Relaxed structures: Mo3NbSe8

In Mo3NbSe8, every Mo atom was replaced by Ti, Zr or Hf. Each began in the structure of Mo3NbSe8, and the atoms and the lattice relaxed within its symmetry.

Ti3NbSe8 (P-6m2), relaxed in rev-vdW-DF2 (VASP):
{"group": "P-6m2", "cell": {"a": 3.476, "c": 24.613}, "sites": [["Nb", "1a", 0, 0, 0], ["Se", "2g", 0, 0, 0.4345], ["Se", "2h", "1/3", "2/3", 0.0678], ["Se", "2i", "2/3", "1/3", 0.1835], ["Se", "2i", "2/3", "1/3", 0.3142], ["Ti", "1d", "1/3", "2/3", 0.5], ["Ti", "2g", 0, 0, 0.2484]]}

Zr3NbSe8 (P-6m2), relaxed in rev-vdW-DF2 (VASP):
{"group": "P-6m2", "cell": {"a": 3.625, "c": 25.18}, "sites": [["Nb", "1a", 0, 0, 0], ["Se", "2g", 0, 0, 0.4322], ["Se", "2h", "1/3", "2/3", 0.0643], ["Se", "2i", "2/3", "1/3", 0.1774], ["Se", "2i", "2/3", "1/3", 0.3129], ["Zr", "1d", "1/3", "2/3", 0.5], ["Zr", "2g", 0, 0, 0.2449]]}

Hf3NbSe8 (P-6m2), relaxed in rev-vdW-DF2 (VASP):
{"group": "P-6m2", "cell": {"a": 3.601, "c": 25.254}, "sites": [["Hf", "1d", "1/3", "2/3", 0.5], ["Hf", "2g", 0, 0, 0.2452], ["Nb", "1a", 0, 0, 0], ["Se", "2g", 0, 0, 0.433], ["Se", "2h", "1/3", "2/3", 0.0645], ["Se", "2i", "2/3", "1/3", 0.1784], ["Se", "2i", "2/3", "1/3", 0.3124]]}

Hf3NbSe8 (P-6m2), held on the lattice of Mo3NbSe8, relaxed in r2SCAN+D3(BJ) (VASP):
{"group": "P-6m2", "cell": {"a": 3.346, "c": 25.682}, "sites": [["Hf", "1d", "1/3", "2/3", 0.5], ["Hf", "2g", 0, 0, 0.2463], ["Nb", "1a", 0, 0, 0], ["Se", "2g", 0, 0, 0.4322], ["Se", "2h", "1/3", "2/3", 0.0659], ["Se", "2i", "2/3", "1/3", 0.1788], ["Se", "2i", "2/3", "1/3", 0.3142]]}

Hf3NbSe8 (P-6m2), held on the lattice of Mo3NbSe8, relaxed in rev-vdW-DF2 (VASP):
{"group": "P-6m2", "cell": {"a": 3.346, "c": 25.65}, "sites": [["Hf", "1d", "1/3", "2/3", 0.5], ["Hf", "2g", 0, 0, 0.2456], ["Nb", "1a", 0, 0, 0], ["Se", "2g", 0, 0, 0.4309], ["Se", "2h", "1/3", "2/3", 0.0668], ["Se", "2i", "2/3", "1/3", 0.1768], ["Se", "2i", "2/3", "1/3", 0.315]]}
